Relaxed structures from a DFT study of an ordered monolayer of the sulfonic acid C12H26O3S (R-SO3H → RSO3* + H*, R = dodecyl, H* on a surface anion) on bare anatase TiO2(101)

They can include metastable forms, forms that only their symmetry keeps from distorting, and reference structures, such as a clean host or a free molecule. Many lattices were held, and may come from another functional. Learned potentials proposed many of the starting structures, and made any amorphous part.

A slab (12 C, 26 H, 35 O, 1 S and 16 Ti atoms), relaxed in rev-vdW-DF2 with the first 12 atoms held:
90
Lattice="1.8875 5.1237 0 -7.5501 0 0 0 0 48" pbc="T T F"
O -3.777 1.525 1
O -0.002 1.525 1
O -5.664 3.627 1.66
O -1.889 3.627 1.66
Ti -3.776 3.12 1.878
Ti -0.001 3.12 1.878
Ti -3.777 0.345 2.408
Ti -0.002 0.345 2.408
O -3.777 5.083 2.402
O -0.002 5.083 2.402
O -3.776 2.171 3.378
O -0.001 2.171 3.378
O -5.666 5.034 4.483
O -1.888 5.037 4.478
Ti 0.001 1.648 5.334
Ti -3.781 1.662 5.317
O -5.665 2.069 5.398
O -1.89 2.075 5.387
O -3.779 3.569 5.976
O -0.002 3.565 5.997
Ti -5.668 3.945 6.079
Ti -1.889 3.932 6.058
O -3.771 0.636 6.885
O -0.008 0.629 6.891
O -1.915 3.548 8.029
O -5.644 3.552 8.052
Ti -3.792 0.252 8.798
Ti 0.008 0.213 8.861
O -5.662 0.634 8.93
O -1.892 0.621 8.93
O -0.001 2.118 9.5
O -3.779 2.092 9.589
Ti -1.88 2.473 9.616
Ti -5.669 2.51 9.679
O -5.654 4.313 10.442
O -1.893 4.301 10.388
O -5.781 2.105 11.609
O -1.792 2.134 11.597
Ti -1.918 4.058 12.277
Ti -5.665 3.932 12.491
O -3.783 4.309 12.481
O 0.01 4.409 12.467
O -3.789 0.783 12.831
Ti -1.903 1.119 13.149
Ti -5.688 1.168 13.234
O 0.001 0.648 13.354
O -1.802 2.919 13.923
O -5.688 2.841 13.974
H -1.762 3.162 14.888
O -5.008 0.411 15.133
O -2.527 0.686 15.134
S -3.739 0.272 15.907
H -4.251 3.19 16.114
O -1.696 4.037 16.429
H -5.699 2.418 16.77
C -4.651 2.675 17.002
H -6.971 0.302 17.161
C -3.858 1.402 17.288
H -2.811 1.625 17.552
H 1.084 4.623 17.912
H -4.312 0.809 18.099
C -5.401 4.882 18.072
C -4.582 3.599 18.22
H -0.186 2.508 18.322
H -3.522 3.856 18.407
H -4.928 3.052 19.119
H -1.496 1.678 19.168
C -0.424 1.943 19.243
C -7.148 0.66 19.3
H -6.081 0.924 19.439
H -0.775 4.699 19.514
H -7.43 0.088 20.206
H -2.125 3.865 20.293
C -1.056 4.125 20.418
C -0.227 2.841 20.466
H 0.844 3.101 20.562
H -3.317 1.748 20.69
H -0.483 2.272 21.382
H -4.675 0.921 21.465
C -3.605 1.173 21.593
C -0.895 5.009 21.655
H -1.713 0.139 21.79
H -3.997 3.93 21.84
H -1.186 4.434 22.556
H -5.34 3.136 22.693
C -4.26 3.353 22.743
C -3.442 2.064 22.825
H -2.371 2.308 22.954
H -4.088 4.003 23.616
H -3.735 1.493 23.726

A slab (12 C, 26 H, 35 O, 1 S and 16 Ti atoms), relaxed in rev-vdW-DF2 with the first 12 atoms held:
90
Lattice="1.8875 5.1237 0 -7.5501 0 0 0 0 48" pbc="T T F"
O -3.777 1.525 1
O -0.002 1.525 1
O -5.664 3.627 1.66
O -1.889 3.627 1.66
Ti -3.776 3.12 1.878
Ti -0.001 3.12 1.878
Ti -3.777 0.345 2.408
Ti -0.002 0.345 2.408
O -3.777 5.083 2.402
O -0.002 5.083 2.402
O -3.776 2.171 3.378
O -0.001 2.171 3.378
O -5.661 5.036 4.479
O -1.895 5.034 4.483
Ti -3.778 1.658 5.326
Ti -0.004 1.654 5.326
O -5.664 2.073 5.395
O -1.893 2.074 5.394
O -3.776 3.565 6.001
O -0.005 3.569 5.974
Ti -5.668 3.939 6.071
Ti -1.888 3.94 6.07
O -3.771 0.629 6.89
O -0.01 0.639 6.89
O -5.696 3.551 8.025
O -1.862 3.558 8.064
Ti -3.775 0.245 8.825
Ti -0.006 0.23 8.835
O -5.667 0.622 8.919
O -1.889 0.643 8.951
O -3.774 2.129 9.478
O -0.009 2.095 9.609
Ti -5.667 2.49 9.635
Ti -1.895 2.502 9.667
O -5.667 4.293 10.391
O -1.882 4.341 10.45
O -5.529 2.108 11.561
O -2.033 2.161 11.645
Ti -5.611 3.965 12.363
Ti -1.91 4.022 12.374
O -3.755 4.355 12.503
O -0.005 4.374 12.453
O 0.014 0.796 12.807
Ti -1.852 1.061 13.166
Ti -5.68 1.216 13.215
O -3.774 0.654 13.337
O -5.685 2.913 13.888
O -1.799 2.866 14.013
H -1.307 3.034 14.852
O -1.288 0.379 15.063
O -6.354 0.59 15.153
S -0.093 0.808 15.879
H -5.149 3.046 16.114
O -0.268 2.174 16.364
H -3.781 3.867 16.89
C -4.832 3.56 17.035
H -4.323 0.833 17.176
C -5.701 4.795 17.26
H 0.796 4.524 17.435
H -3.016 1.66 18.033
H -7.23 0.282 18.106
C -4.081 1.365 18.116
C -4.951 2.618 18.234
H -6.01 2.322 18.347
H -1.659 3.748 18.345
H -4.682 3.158 19.163
C -4.268 0.429 19.312
C -1.497 4.307 19.287
H -0.435 4.617 19.28
H -5.33 0.119 19.37
H -1.078 1.556 19.54
H -4.073 0.991 20.247
H 0.204 2.422 20.395
C -0.861 2.127 20.463
H -2.799 3.085 20.512
C -1.733 3.382 20.482
H 1.446 4.508 20.72
H -1.55 3.943 21.42
H -6.685 0.233 21.556
C 1.684 5.079 21.639
C -1.058 1.223 21.68
H -2.126 0.943 21.76
H -5.435 2.323 21.878
H -0.824 1.792 22.601
C -5.21 2.901 22.79
H -4.134 3.142 22.771
H 0.423 3.904 22.94
C 1.492 4.172 22.855
H -5.391 2.244 23.655
H 1.739 4.738 23.772
